Relaxed crystal structures

Ge (P63/mmc), relaxed in r2SCAN:
{"group": "P6_3/mmc", "cell": {"a": 4.004, "c": 13.144}, "sites": [["Ge", "4e", 0, 0, 0.0932], ["Ge", "4f", "1/3", "2/3", 0.1559]]}

Ge (P43212), relaxed in r2SCAN:
{"group": "P4_32_12", "cell": {"a": 5.948, "c": 7.09}, "sites": [["Ge", "4a", 0.0847, 0.0847, 0], ["Ge", "8b", 0.1692, 0.3728, 0.2444]]}

Ge (Ia-3), relaxed in r2SCAN:
{"group": "Ia-3", "cell": {"a": 6.968}, "sites": [["Ge", "16c", 0.1006, 0.1006, 0.1006]]}

Ge (P6/mmm), relaxed in r2SCAN:
{"group": "P6/mmm", "cell": {"a": 2.853, "c": 2.651}, "sites": [["Ge", "1a", 0, 0, 0]]}

Ge (P63/mmc), relaxed in r2SCAN:
{"group": "P6_3/mmc", "cell": {"a": 2.944, "c": 5.001}, "sites": [["Ge", "2c", "1/3", "2/3", 0.25]]}

Ge (I41/amd), relaxed in PBEsol:
{"group": "I4_1/amd", "origin": 1, "cell": {"a": 5.103, "c": 2.818}, "sites": [["Ge", "4a", 0, 0, 0]]}

Ge (Im-3m), relaxed in r2SCAN:
{"group": "Im-3m", "cell": {"a": 3.343}, "sites": [["Ge", "2a", 0, 0, 0]]}

Ge (I4/mmm), relaxed in r2SCAN:
{"group": "I4/mmm", "cell": {"a": 3.561, "c": 6.477}, "sites": [["Ge", "4e", 0, 0, 0.1916]]}
